Relaxed structures from a DFT study of the aqueous equilibrium [MoO2(C6H5O2)(OH)(H2O)] ⇌ [MoO2(C6H4O2)(OH)(H2O)]⁻ + H⁺; ligand, in any protonation state: catecholate

They can include metastable forms and fragments. Learned potentials proposed many of the starting structures.

A dissolved species (6 C, 8 H, 1 Mo and 6 O atoms, singlet), relaxed in B3LYP-D4 in a continuum of water:
21
pbc="F F F"
Mo -2.392 -0.615 0.397
O -0.257 -0.258 1.405
C 0.607 0.436 0.591
C 1.934 0.729 0.877
C 2.671 1.46 -0.066
C 2.076 1.878 -1.262
C 0.739 1.57 -1.542
C -0.001 0.842 -0.608
O -1.289 0.485 -0.798
H 2.377 0.393 1.817
H 3.716 1.701 0.141
H 2.659 2.447 -1.99
H 0.265 1.882 -2.475
O -3.096 0.587 1.381
O -2.412 -2.011 1.71
O -3.595 -1.044 -0.729
O -1.025 -2.307 -0.609
H 0.168 -0.749 2.128
H -2.134 -2.889 1.401
H -0.14 -2.382 -0.215
H -0.87 -2.153 -1.555

A dissolved species (6 C, 6 H, 1 Mo and 5 O atoms, singlet), relaxed in B3LYP-D4 in a continuum of water:
18
pbc="F F F"
Mo 2.5 -0.708 1.023
O 0.377 0.635 1.321
C -0.438 0.458 0.238
C -1.644 1.111 0.009
C -2.359 0.808 -1.158
C -1.87 -0.135 -2.07
C -0.657 -0.793 -1.829
C 0.055 -0.492 -0.67
O 1.23 -1.103 -0.356
H -2.011 1.844 0.731
H -3.306 1.317 -1.352
H -2.435 -0.363 -2.976
H -0.26 -1.534 -2.526
O 2.157 -0.987 2.856
O 3.226 0.808 0.76
O 3.687 -1.876 0.701
H 0.075 1.319 1.941
H 1.674 -0.309 3.361

A dissolved species (6 C, 10 H, 1 Mo and 7 O atoms, singlet), relaxed in B3LYP-D4 in a continuum of water:
24
pbc="F F F"
Mo -1.018 -1.363 1.998
O -0.152 2.237 0.616
C 0.616 1.53 -0.277
C 1.085 2.085 -1.467
C 1.865 1.317 -2.339
C 2.173 -0.008 -2.018
C 1.7 -0.567 -0.827
C 0.922 0.193 0.061
O 0.484 -0.327 1.22
H 0.832 3.122 -1.703
H 2.228 1.761 -3.269
H 2.781 -0.613 -2.695
H 1.93 -1.6 -0.557
O -0.678 -1.042 3.638
O -0.094 -3.006 1.698
O -1.995 0.628 1.724
O -1.493 -1.485 -0.388
O -2.64 -1.927 1.996
H -0.624 -3.761 1.395
H -0.346 3.127 0.278
H -1.418 1.32 1.309
H -2.401 -1.228 -0.613
H -2.833 0.616 1.233
H -0.924 -1.009 -1.015

A dissolved species (6 C, 10 H, 1 Mo and 7 O atoms, singlet), relaxed in B3LYP-D4 in a continuum of water:
24
pbc="F F F"
Mo -1.51 1.136 -1.653
O -0.765 1.167 0.139
C 0.332 0.714 0.779
C 1.532 1.436 0.757
C 2.652 0.972 1.452
C 2.58 -0.227 2.17
C 1.387 -0.958 2.195
C 0.267 -0.494 1.504
O -0.925 -1.17 1.495
H 1.566 2.368 0.188
H 3.581 1.547 1.431
H 3.451 -0.599 2.715
H 1.315 -1.897 2.751
O -0.285 2.012 -2.461
O -2.638 -0.589 -0.552
O 0.029 -0.682 -1.767
O -2.795 2.234 -1.416
O -2.296 0.187 -3.141
H -0.859 -2 1.995
H -2.102 -0.935 0.199
H -1.747 -0.467 -3.601
H 0.398 -0.874 -2.645
H -0.294 -1.532 -1.426
H -2.875 -1.349 -1.107

A dissolved species (6 C, 8 H, 1 Mo and 6 O atoms, singlet), relaxed in B3LYP-D4 in a continuum of water:
21
pbc="F F F"
Mo -1.419 1.66 0.353
O 0.484 1.348 -0.115
C 0.846 0.156 -0.627
C 2.139 -0.24 -0.962
C 2.316 -1.526 -1.495
C 1.226 -2.387 -1.681
C -0.076 -1.987 -1.342
C -0.25 -0.709 -0.816
O -1.419 -0.151 -0.443
H 2.98 0.439 -0.81
H 3.322 -1.859 -1.764
H 1.388 -3.385 -2.095
H -0.934 -2.648 -1.481
O -0.78 3.046 1.465
O -3.085 1.22 1.125
O -0.771 0.317 2.289
O -1.976 2.611 -0.924
H -0.133 2.868 2.169
H -3.148 0.474 1.747
H -0.852 0.769 3.144
H 0.142 -0.015 2.263

A dissolved species (6 C, 6 H, 1 Mo and 5 O atoms, singlet), relaxed in B3LYP-D4 in a continuum of water:
18
pbc="F F F"
Mo 0.396 -2.053 -1.077
O -0.834 -0.934 0.039
C -0.395 0.312 0.358
C -1.106 1.272 1.069
C -0.49 2.511 1.316
C 0.807 2.773 0.862
C 1.527 1.801 0.146
C 0.911 0.58 -0.097
O 1.469 -0.47 -0.763
H -2.118 1.058 1.42
H -1.036 3.277 1.871
H 1.27 3.742 1.063
H 2.541 1.989 -0.214
O -1.274 -3.337 -0.689
O 0.271 -2.061 -2.775
O 1.476 -3.275 -0.582
H -2.161 -2.963 -0.846
H -1.255 -4.221 -1.101

A dissolved species (6 C, 10 H, 1 Mo and 7 O atoms, singlet), relaxed in B3LYP-D4 in a continuum of water:
24
pbc="F F F"
Mo -1.32 1.16 -1.776
O -0.574 1.119 0.007
C 0.456 0.676 0.753
C 1.518 1.529 1.079
C 2.557 1.085 1.902
C 2.543 -0.22 2.404
C 1.493 -1.085 2.075
C 0.456 -0.644 1.253
O -0.581 -1.46 0.87
H 1.505 2.546 0.683
H 3.376 1.763 2.153
H 3.349 -0.574 3.051
H 1.47 -2.111 2.451
O -0.051 1.94 -2.607
O -2.664 -0.423 -0.642
O 0.041 -0.823 -1.871
O -2.512 2.355 -1.518
O -2.074 0.239 -3.298
H -0.522 -2.327 1.302
H -2.089 -0.884 0.007
H -3.019 0.019 -3.255
H -0.163 -1.444 -1.147
H -0.131 -1.315 -2.69
H -3.064 -1.121 -1.185

A dissolved species (6 C, 8 H, 1 Mo and 6 O atoms, singlet), relaxed in B3LYP-D4 in a continuum of water:
21
pbc="F F F"
Mo -1.148 1.007 -1.695
O -0.724 1.325 0.192
C -0.124 0.383 0.935
C 0.248 0.525 2.274
C 0.874 -0.558 2.899
C 1.128 -1.748 2.194
C 0.764 -1.888 0.85
C 0.125 -0.813 0.219
O -0.298 -0.769 -1.04
H 0.047 1.458 2.804
H 1.172 -0.476 3.947
H 1.62 -2.58 2.703
H 0.96 -2.809 0.297
O -1.416 2.66 -1.978
O -0.868 0.265 -3.407
O 1.075 1.575 -1.99
O -2.933 0.447 -1.445
H 1.39 2.224 -1.337
H -0.507 -0.633 -3.506
H -3.063 -0.413 -1.006
H 1.677 0.816 -1.909

A dissolved species with 12 outer waters (6 C, 32 H, 1 Mo and 18 O atoms, singlet), relaxed in B3LYP-D4 in a continuum of water:
57
pbc="F F F"
Mo -1.423 1.171 -1.53
O 0.304 1.507 0.007
C 1.394 2.115 -0.542
C 2.607 2.347 0.097
C 3.632 2.977 -0.623
C 3.435 3.365 -1.953
C 2.211 3.124 -2.593
C 1.19 2.492 -1.881
O -0.008 2.18 -2.424
H 2.746 2.04 1.135
H 4.591 3.166 -0.135
H 4.24 3.856 -2.504
H 2.045 3.408 -3.634
O -2.316 2.46 -0.828
O -1.892 -0.19 -0.243
O -2.324 0.738 -2.909
O 0.099 -0.544 -2.006
H 0.45 1.079 0.918
H -1.163 -0.741 0.132
H 0.269 -1.044 -1.176
H 1.009 -0.348 -2.359
O 0.324 -1.697 0.497
H 0.464 -1.177 1.317
H -0.101 -2.56 0.715
O -1.686 1.363 3.309
H -1.903 1.426 4.269
H -2.45 0.912 2.871
O -1.127 -2.782 -3.205
H -0.677 -1.946 -2.959
H -1.86 -2.83 -2.548
O 0.647 -4.434 -1.822
H 1.394 -3.843 -1.587
H 0.06 -3.882 -2.394
O -3.652 0.225 1.793
H -3.959 -0.651 2.07
H -3.06 0.055 1.02
O -2.944 -2.729 -1.054
H -2.729 -1.802 -0.826
H -2.35 -3.256 -0.476
O 2.694 -0.411 -2.684
H 2.841 -1.14 -2.035
H 3.115 0.37 -2.294
O -2.319 1.582 5.993
H -1.831 0.971 6.568
H -2.116 2.462 6.347
O -0.928 -4.1 0.373
H -0.972 -4.862 0.969
H -0.343 -4.368 -0.386
O 0.545 0.357 2.301
H 1.319 0.625 2.819
H -0.26 0.699 2.789
O 2.593 -2.531 -0.903
H 1.917 -2.216 -0.259
H 3.337 -2.85 -0.371
O -1.617 3.672 1.7
H -1.837 3.291 0.828
H -1.625 2.9 2.307

A dissolved species with 12 outer waters (6 C, 32 H, 1 Mo and 18 O atoms, singlet), relaxed in B3LYP-D4 in a continuum of water:
57
pbc="F F F"
Mo -2.232 0.325 -0.712
O -0.127 0.621 0.258
C 0.761 1.245 -0.566
C 2.106 1.469 -0.286
C 2.892 2.126 -1.246
C 2.329 2.549 -2.456
C 0.974 2.319 -2.731
C 0.188 1.661 -1.782
O -1.113 1.372 -1.97
H 2.53 1.132 0.66
H 3.949 2.308 -1.039
H 2.948 3.062 -3.196
H 0.523 2.636 -3.673
O -2.804 1.629 0.254
O -2.375 -1.032 0.604
O -3.496 -0.024 -1.812
O -0.997 -1.357 -1.671
H 0.297 0.046 0.992
H -2.503 -2.002 0.331
H -0.294 -1.748 -1.089
H -0.536 -1.134 -2.514
O 2.408 0.892 3.445
H 3.293 1.032 3.076
H 1.882 1.683 3.165
O -1.729 1.997 2.86
H -1.687 1.047 3.11
H -2.119 1.977 1.961
O 0.885 -0.873 2.071
H 1.514 -0.303 2.588
H 0.085 -0.982 2.638
O -2.852 -3.505 -0.061
H -3.296 -3.36 -0.93
H -2.003 -3.968 -0.262
O -4.165 -2.73 -2.386
H -3.946 -1.779 -2.301
H -3.736 -3.008 -3.21
O 0.786 2.959 2.65
H 0.95 3.121 1.708
H -0.143 2.599 2.698
O 1.069 -2.416 -0.257
H 1.131 -1.939 0.598
H 1.747 -2.023 -0.861
O 1.141 5.193 4.249
H 1.883 4.969 4.829
H 1.023 4.399 3.678
O 2.677 -1.268 -2.165
H 2.905 -0.382 -1.839
H 1.967 -1.11 -2.827
O -1.604 -0.779 3.163
H -1.986 -0.934 2.26
H -2.104 -1.34 3.774
O 0.506 -0.887 -3.912
H 0.476 -0.001 -4.308
H 0.404 -1.503 -4.655
O -0.418 -4.687 -0.567
H -0.163 -5.359 0.083
H 0.202 -3.934 -0.421

A dissolved species with 12 outer waters (6 C, 34 H, 1 Mo and 19 O atoms, singlet), relaxed in B3LYP-D4 in a continuum of water:
60
pbc="F F F"
Mo -1.09 1.704 -0.573
O -0.218 2.031 1.139
C 0.993 1.906 1.714
C 1.877 2.992 1.759
C 3.128 2.866 2.372
C 3.502 1.645 2.944
C 2.627 0.554 2.907
C 1.375 0.676 2.297
O 0.493 -0.359 2.205
H 1.564 3.933 1.301
H 3.806 3.722 2.402
H 4.477 1.535 3.423
H 2.911 -0.403 3.348
O -0.083 2.69 -1.558
O -1.824 -0.059 0.784
O 0.693 0.15 -0.647
O -2.484 2.641 -0.265
O -1.853 0.569 -1.892
H 0.833 -1.198 2.625
H -1.114 -0.205 1.452
H -1.484 -0.282 -2.272
H 0.917 -0.315 -1.501
H 0.666 -0.528 0.049
H -1.947 -0.942 0.337
O -1.075 -1.768 -2.871
H -0.106 -1.622 -2.938
H -1.237 -2.216 -2.013
O 3.745 -2.291 -2.207
H 3.539 -3.231 -2.092
H 3.983 -1.964 -1.303
O -4.654 -2.373 -1.19
H -4.838 -2.911 -1.974
H -4.677 -1.428 -1.508
O 2.125 1.839 -3.195
H 2.742 1.756 -2.439
H 1.311 2.172 -2.764
O -4.579 0.207 -1.971
H -4.982 0.739 -1.244
H -3.612 0.395 -1.932
O 1.526 -0.889 -2.965
H 1.796 0.02 -3.235
H 2.353 -1.381 -2.73
O 4.41 -1.126 0.193
H 4.059 -0.233 -0.05
H 3.886 -1.393 0.963
O -2.092 -2.467 -0.386
H -1.94 -3.214 0.212
H -3.047 -2.528 -0.666
O -5.718 1.629 0.114
H -6.618 1.315 0.288
H -5.182 1.32 0.887
O 1.308 -2.644 3.303
H 0.575 -3.272 3.406
H 1.958 -3.111 2.755
O 3.293 1.22 -0.671
H 3.415 1.941 -0.032
H 2.363 0.928 -0.539
O -4.083 0.786 2.142
H -3.281 0.451 1.676
H -4.429 0.021 2.625

A dissolved species with 12 outer waters (6 C, 34 H, 1 Mo and 19 O atoms, singlet), relaxed in B3LYP-D4 in a continuum of water:
60
pbc="F F F"
Mo -0.33 2.048 -0.43
O 0.699 2.455 1.194
C 1.88 2.053 1.703
C 3.064 2.727 1.375
C 4.292 2.304 1.891
C 4.346 1.192 2.738
C 3.17 0.516 3.079
C 1.939 0.939 2.571
O 0.769 0.306 2.894
H 3.002 3.584 0.699
H 5.206 2.841 1.626
H 5.302 0.85 3.141
H 3.194 -0.349 3.747
O 0.691 2.84 -1.566
O -1.191 0.582 1.092
O 1.188 0.361 -0.464
O -1.628 3.146 -0.096
O -1.292 0.912 -1.591
H 0.898 -0.677 2.992
H -0.53 0.434 1.812
H -0.874 0.213 -2.163
H 1.822 0.277 -1.216
H 0.934 -0.564 -0.21
H -1.483 -0.311 0.772
O 0.602 -2.214 0.044
H -0.379 -2.193 -0.037
H 0.956 -2.528 -0.818
O 0.787 -2.343 2.748
H 0.879 -2.427 1.767
H 1.454 -2.928 3.138
O -4.181 -0.808 -1.056
H -5.092 -1.104 -0.91
H -4.176 0.159 -0.832
O 1.074 1.38 -4.031
H 0.884 1.971 -3.275
H 0.422 0.654 -3.941
O -1.985 -2.768 2.925
H -2.18 -3.7 3.103
H -1.003 -2.701 2.959
O -2.563 3.317 2.581
H -2.323 2.453 2.949
H -2.245 3.272 1.656
O -3.06 -1.789 -3.404
H -3.472 -1.426 -2.584
H -3.171 -2.749 -3.335
O -4.205 1.863 -0.403
H -4.636 1.985 0.458
H -3.331 2.293 -0.301
O -2.067 -1.857 0.325
H -2.259 -2.246 1.209
H -2.914 -1.601 -0.109
O 1.606 -2.515 -2.495
H 2.223 -1.749 -2.578
H 2.002 -3.242 -2.998
O 2.852 -0.074 -2.583
H 3.774 0.221 -2.595
H 2.361 0.489 -3.236
O -0.482 -0.885 -3.382
H 0.155 -1.581 -3.107
H -1.374 -1.308 -3.445

A dissolved species (6 C, 5 H, 1 Mo and 5 O atoms, charge -1, singlet), relaxed in B3LYP-D4 in a continuum of water:
17
pbc="F F F"
Mo 2.236 -0.667 -1.286
O 1.531 -0.598 0.581
C 0.278 -0.151 0.812
C -0.31 0 2.065
C -1.636 0.461 2.13
C -2.346 0.757 0.96
C -1.751 0.6 -0.303
C -0.432 0.151 -0.368
O 0.281 -0.047 -1.494
H 0.255 -0.24 2.969
H -2.114 0.587 3.104
H -3.377 1.114 1.026
H -2.297 0.827 -1.221
O 3.353 0.634 -1.195
O 3.071 -2.143 -1.003
O 1.976 -0.911 -3.18
H 1.283 -0.374 -3.596

A dissolved species (6 C, 7 H, 1 Mo and 6 O atoms, charge -1, singlet), relaxed in B3LYP-D4 in a continuum of water:
20
pbc="F F F"
Mo 0.674 1.586 -1.766
O -0.452 1.466 0.002
C -0.387 0.341 0.715
C -1.093 0.085 1.897
C -0.92 -1.148 2.542
C -0.061 -2.12 2.01
C 0.641 -1.877 0.821
C 0.479 -0.647 0.175
O 1.07 -0.288 -0.967
H -1.762 0.848 2.303
H -1.464 -1.351 3.468
H 0.063 -3.077 2.523
H 1.309 -2.629 0.393
O 1.289 1.015 -3.277
O -0.19 3.044 -2.096
O 2.225 2.383 -0.954
O -1.275 0.511 -2.511
H 2.945 1.761 -0.756
H -1.969 0.529 -1.83
H -1.122 -0.431 -2.693

A dissolved species (6 C, 5 H, 1 Mo and 5 O atoms, charge -1, singlet), relaxed in B3LYP-D4 in a continuum of water:
17
pbc="F F F"
Mo -1.715 -0.014 -2.643
O 2.448 -0.058 -0.815
C 1.492 -0.025 0.156
C 1.86 0.002 1.502
C 0.874 0.036 2.494
C -0.48 0.043 2.143
C -0.854 0.017 0.795
C 0.127 -0.017 -0.201
O -0.147 -0.044 -1.531
H 2.921 -0.004 1.759
H 1.17 0.057 3.546
H -1.251 0.07 2.916
H -1.907 0.023 0.502
O -1.199 -0.064 -4.3
O -2.624 1.435 -2.348
O -2.721 -1.385 -2.293
H 2.007 -0.073 -1.683

A dissolved species (6 C, 5 H, 1 Mo and 5 O atoms, charge -1, singlet), relaxed in B3LYP-D4 in a continuum of water:
17
pbc="F F F"
Mo 1.915 2.275 -1.047
O -1.364 1.123 1.875
C -1.026 0.062 1.088
C -1.647 -1.174 1.273
C -1.297 -2.259 0.461
C -0.327 -2.11 -0.536
C 0.298 -0.872 -0.724
C -0.047 0.216 0.084
O 0.506 1.449 -0.032
H -2.402 -1.274 2.056
H -1.787 -3.223 0.611
H -0.053 -2.955 -1.172
H 1.057 -0.736 -1.499
O 2.021 3.937 -0.559
O 1.566 2.177 -2.745
O 3.421 1.47 -0.738
H -0.833 1.892 1.602

A dissolved species (6 C, 5 H, 1 Mo and 5 O atoms, charge -1, singlet), relaxed in B3LYP-D4 in a continuum of water:
17
pbc="F F F"
Mo 0.069 2.374 1.205
O 0.19 0.439 1.676
C 0.129 -0.495 0.704
C 0.279 -1.868 0.889
C 0.172 -2.709 -0.232
C -0.085 -2.177 -1.501
C -0.243 -0.792 -1.682
C -0.129 0.045 -0.573
O -0.246 1.387 -0.579
H 0.476 -2.269 1.886
H 0.291 -3.788 -0.107
H -0.165 -2.842 -2.364
H -0.444 -0.368 -2.669
O 1.713 2.816 1.43
O -0.809 2.75 2.636
O -0.645 3.798 0.121
H -0.552 3.698 -0.84

A dissolved species (6 C, 7 H, 1 Mo and 6 O atoms, charge -1, singlet), relaxed in B3LYP-D4 in a continuum of water:
20
pbc="F F F"
Mo 0.676 2.082 1.007
O 1.038 0.723 -0.555
C 0.525 -0.504 -0.403
C 0.635 -1.558 -1.316
C 0.045 -2.793 -1.006
C -0.653 -2.974 0.194
C -0.777 -1.917 1.112
C -0.187 -0.692 0.805
O -0.245 0.409 1.584
H 1.181 -1.41 -2.251
H 0.133 -3.622 -1.713
H -1.109 -3.94 0.422
H -1.323 -2.038 2.05
O 2.13 1.925 1.907
O -0.348 3.091 1.96
O 1.187 3.344 -0.36
O -1.478 2.098 -0.429
H 1.64 2.977 -1.137
H -1.278 1.791 -1.327
H -1.794 3.008 -0.545

A dissolved species (6 C, 7 H, 1 Mo and 6 O atoms, charge -1, singlet), relaxed in B3LYP-D4 in a continuum of water:
20
pbc="F F F"
Mo -0.287 -2.385 1.035
O 0.631 0.114 -2.343
C 0.656 0.906 -1.232
C 1.248 2.168 -1.278
C 1.272 2.968 -0.129
C 0.705 2.507 1.063
C 0.108 1.241 1.111
C 0.08 0.436 -0.032
O -0.501 -0.787 -0.07
H 1.689 2.513 -2.217
H 1.738 3.956 -0.172
H 0.723 3.131 1.959
H -0.346 0.864 2.031
O -1.457 -2.644 2.298
O 0.039 -3.859 0.167
O 1.189 -1.965 1.838
O -2.494 -2.563 -0.341
H 0.176 -0.715 -2.11
H -2.85 -3.464 -0.293
H -2.318 -2.421 -1.285

A dissolved species (6 C, 5 H, 1 Mo and 5 O atoms, charge -1, singlet), relaxed in B3LYP-D4 in a continuum of water:
17
pbc="F F F"
Mo 2.142 -1.98 -1.205
O 1.423 -0.552 -0.138
C 0.218 0.036 0.069
C -0.945 -0.3 -0.632
C -2.146 0.362 -0.353
C -2.183 1.36 0.627
C -1.023 1.7 1.332
C 0.176 1.042 1.057
O 1.309 1.37 1.742
H -0.896 -1.081 -1.394
H -3.05 0.096 -0.905
H -3.119 1.88 0.847
H -1.036 2.476 2.101
O 3.841 -2.097 -0.867
O 1.354 -3.474 -0.808
O 1.895 -1.651 -2.891
H 2.039 0.814 1.417

A dissolved species (6 C, 5 H, 1 Mo and 5 O atoms, charge -1, singlet), relaxed in B3LYP-D4 in a continuum of water:
17
pbc="F F F"
Mo 0.17 -0.304 -3.067
O -0.165 0.686 -1.468
C -0.217 0.428 -0.131
C -1.384 0.735 0.579
C -1.454 0.531 1.959
C -0.346 0.01 2.638
C 0.817 -0.308 1.935
C 0.9 -0.106 0.552
O 2.081 -0.401 -0.065
H -2.232 1.145 0.025
H -2.37 0.78 2.5
H -0.387 -0.154 3.717
H 1.69 -0.72 2.449
O -0.986 -1.577 -3.286
O 0.127 0.772 -4.427
O 1.761 -0.995 -2.877
H 1.995 -0.522 -1.033

A dissolved species (6 C, 7 H, 1 Mo and 6 O atoms, charge -1, singlet), relaxed in B3LYP-D4 in a continuum of water:
20
pbc="F F F"
Mo -2.387 0.444 -0.347
O 0.66 -0.491 -2.143
C 1.206 -0.273 -0.909
C 2.567 0.04 -0.828
C 3.18 0.233 0.413
C 2.427 0.121 1.588
C 1.068 -0.193 1.514
C 0.44 -0.403 0.275
O -0.863 -0.761 0.222
H 3.137 0.128 -1.756
H 4.244 0.476 0.459
H 2.896 0.276 2.562
H 0.463 -0.294 2.418
O -4.187 1.15 -0.36
O -1.659 1.809 0.39
O -3.311 -1.107 0.468
O -1.983 0.407 -2.03
H -0.307 -0.321 -2.138
H -2.675 -1.781 0.756
H -4.915 0.538 -0.555

A dissolved species (6 C, 5 H, 1 Mo and 5 O atoms, charge -1, singlet), relaxed in B3LYP-D4 in a continuum of water:
17
pbc="F F F"
Mo 3.036 -0.781 -0.842
O -0.104 2.465 -0.562
C -0.623 1.29 -0.101
C -1.93 1.174 0.377
C -2.411 -0.057 0.838
C -1.581 -1.181 0.821
C -0.271 -1.072 0.343
C 0.219 0.156 -0.119
O 1.481 0.312 -0.59
H -2.568 2.063 0.384
H -3.436 -0.131 1.208
H -1.947 -2.146 1.177
H 0.39 -1.942 0.323
O 2.705 -2.024 -2.009
O 4.324 0.235 -1.409
O 3.484 -1.531 0.659
H -0.769 3.169 -0.499

A dissolved species with 12 outer waters (6 C, 29 H, 1 Mo and 17 O atoms, charge -1, singlet), relaxed in B3LYP-D4 in a continuum of water:
53
pbc="F F F"
Mo -0.525 1.375 1.618
O 0.779 -0.143 1.39
C 0.397 -1.27 0.749
C 1.181 -2.412 0.595
C 0.655 -3.491 -0.137
C -0.622 -3.414 -0.702
C -1.406 -2.258 -0.551
C -0.887 -1.192 0.179
O -1.496 -0.005 0.381
H 2.176 -2.458 1.043
H 1.255 -4.395 -0.264
H -1.019 -4.26 -1.269
H -2.401 -2.183 -0.996
O 0.749 2.52 1.586
O -0.984 1.13 3.247
O -1.898 2.497 0.897
H -2.672 2.096 0.436
O 2.334 1.576 4.575
H 2.872 1.362 5.351
H 2.987 1.851 3.888
O 3.296 0.646 0.588
H 2.403 0.372 0.898
H 3.139 1.094 -0.279
O -2.213 -0.819 -3.776
H -1.78 -0.127 -3.213
H -2.825 -1.274 -3.178
O 4.073 2.356 2.558
H 3.844 1.748 1.809
H 5.001 2.168 2.763
O -0.815 0.983 -2.252
H -1.164 0.832 -1.353
H 0.026 0.472 -2.262
O -3.764 3.322 2.944
H -3.022 3.158 2.33
H -4.429 2.651 2.671
O 0.076 -2.329 -4.047
H -0.048 -3.15 -3.546
H -0.795 -1.862 -3.981
O 1.464 -0.671 -2.382
H 1.504 -1.145 -1.535
H 1.031 -1.302 -3.012
O 4.677 -1.628 -0.177
H 3.994 -2.266 -0.432
H 4.17 -0.831 0.111
O -3.913 0.935 -0.232
H -3.129 0.342 -0.136
H -4.12 0.965 -1.178
O 2.798 1.693 -1.913
H 3.615 1.763 -2.429
H 2.358 0.877 -2.242
O -5.512 1.317 1.993
H -6.382 1.645 1.721
H -5.033 1.139 1.151

A dissolved species with 12 outer waters (6 C, 29 H, 1 Mo and 17 O atoms, charge -1, singlet), relaxed in B3LYP-D4 in a continuum of water:
53
pbc="F F F"
Mo -0.216 0.747 -1.533
O 0.594 -1.042 -1.243
C -0.098 -2.162 -1.532
C 0.33 -3.469 -1.302
C -0.519 -4.521 -1.681
C -1.758 -4.262 -2.28
C -2.183 -2.944 -2.516
C -1.345 -1.899 -2.13
O -1.603 -0.584 -2.27
H 1.299 -3.655 -0.837
H -0.205 -5.553 -1.506
H -2.406 -5.093 -2.57
H -3.148 -2.73 -2.982
O 1.283 1.416 -2.05
O -0.465 1.14 0.139
O -1.378 1.953 -2.431
H -2.33 1.69 -2.606
O 0.729 0.503 4.087
H 1.662 0.163 4.03
H 0.51 0.556 5.029
O -2.675 2.74 0.891
H -1.956 2.085 0.78
H -2.43 3.438 0.24
O -3.829 0.949 -2.774
H -4.239 1.124 -1.891
H -3.309 0.128 -2.649
O 2.177 -2.315 1.835
H 2.645 -2.18 0.978
H 1.294 -1.888 1.741
O -4.803 1.465 -0.262
H -4.063 1.956 0.182
H -5.562 2.066 -0.23
O 3.223 -0.404 3.524
H 2.917 -1.13 2.924
H 3.456 0.332 2.916
O 0.978 2.469 2.129
H 0.477 2.066 1.39
H 0.8 1.874 2.892
O 3.749 0.739 -0.848
H 3.684 1.129 0.057
H 2.921 1.007 -1.295
O -0.304 -1.028 1.982
H -0.065 -0.525 2.791
H -0.403 -0.336 1.298
O 3.547 1.728 1.723
H 2.623 2.079 1.849
H 4.139 2.466 1.935
O 3.66 -1.957 -0.483
H 4.573 -2.232 -0.31
H 3.713 -0.977 -0.632
O -1.737 4.392 -1.151
H -2.389 4.9 -1.657
H -1.566 3.587 -1.692

A dissolved species with 12 outer waters (6 C, 31 H, 1 Mo and 18 O atoms, charge -1, singlet), relaxed in B3LYP-D4 in a continuum of water:
56
pbc="F F F"
Mo 0.727 0.929 1.455
O 1.53 -0.674 0.242
C 1.102 -1.91 0.57
C 1.513 -3.091 -0.052
C 0.99 -4.315 0.394
C 0.065 -4.354 1.443
C -0.36 -3.168 2.062
C 0.159 -1.952 1.618
O -0.19 -0.747 2.116
H 2.236 -3.049 -0.87
H 1.313 -5.243 -0.084
H -0.334 -5.312 1.786
H -1.082 -3.183 2.881
O 2.015 0.946 2.598
O -0.499 1.919 2.134
O 1.437 2.067 0.112
O -0.968 0.621 -0.279
H 2.32 1.941 -0.349
H -0.533 0.323 -1.108
H -1.358 1.513 -0.493
O 3.671 1.904 -1.313
H 3.977 0.986 -1.129
H 3.217 1.862 -2.185
O 4.144 -0.639 -0.384
H 4.358 -1.415 -0.923
H 3.168 -0.698 -0.206
O -4.192 1.583 -2.05
H -4.028 0.809 -1.461
H -4.099 1.236 -2.95
O -2.642 4.572 1.196
H -2.458 4.028 0.394
H -3.173 5.314 0.872
O 0.716 -0.283 -2.303
H 1.189 -0.476 -1.454
H 0.563 -1.144 -2.72
O -2.068 2.968 -0.967
H -1.323 3.25 -1.55
H -2.794 2.604 -1.525
O 4.415 -0.563 2.441
H 4.471 -0.667 1.469
H 3.592 -0.047 2.562
O 1.958 1.804 -3.519
H 2.17 1.664 -4.453
H 1.506 0.979 -3.211
O -3.483 -0.428 -0.227
H -3.53 -1.329 -0.58
H -2.526 -0.178 -0.27
O 0.397 3.589 -1.966
H 0.838 3.094 -2.687
H 0.722 3.126 -1.159
O -2.932 -0.612 2.564
H -1.953 -0.631 2.469
H -3.253 -0.539 1.641
O -3.847 -3.065 3.414
H -3.363 -3.722 2.892
H -3.491 -2.195 3.103

A dissolved species with 12 outer waters (6 C, 31 H, 1 Mo and 18 O atoms, charge -1, singlet), relaxed in B3LYP-D4 in a continuum of water:
56
pbc="F F F"
Mo -0.099 1.256 0.442
O 0.544 -0.17 -0.915
C 0.099 -1.415 -0.751
C 0.432 -2.522 -1.536
C -0.097 -3.777 -1.194
C -0.951 -3.922 -0.094
C -1.3 -2.811 0.693
C -0.769 -1.566 0.355
O -0.999 -0.42 1.014
H 1.103 -2.402 -2.389
H 0.164 -4.651 -1.796
H -1.354 -4.906 0.159
H -1.964 -2.906 1.554
O 1.237 1.192 1.55
O -1.291 2.232 1.25
O 0.584 2.467 -0.866
O -1.936 1.105 -1.232
H 1.124 2.127 -1.632
H -1.545 1.002 -2.136
H -2.399 1.973 -1.215
O -3.961 -0.378 -0.022
H -3.243 0.072 -0.526
H -4.782 -0.081 -0.44
O 1.948 1.488 -2.968
H 2.497 2.099 -3.482
H 2.558 0.779 -2.63
O -0.76 4.7 -1.679
H -0.763 4.69 -2.648
H -0.238 3.901 -1.418
O -3.446 0.873 2.438
H -2.734 1.463 2.113
H -3.712 0.384 1.625
O -3.039 3.572 -0.57
H -2.622 3.261 0.257
H -2.32 4.089 -1.003
O 0.823 -0.737 3.622
H 0.972 -0.009 2.986
H -0.156 -0.767 3.741
O 3.251 -0.609 0.758
H 2.841 -1.429 1.129
H 2.61 0.094 1.004
O 1.943 -2.686 2.036
H 1.473 -2.058 2.641
H 1.241 -3.05 1.473
O -1.942 -0.853 4.007
H -2.195 -0.65 4.92
H -2.488 -0.243 3.449
O 5.677 -0.07 1.951
H 6.345 -0.291 1.286
H 4.814 -0.273 1.515
O -0.689 0.778 -3.647
H -0.989 1.354 -4.366
H 0.249 1.028 -3.491
O 3.571 -0.468 -1.977
H 3.254 -1.306 -2.347
H 3.426 -0.553 -1.001
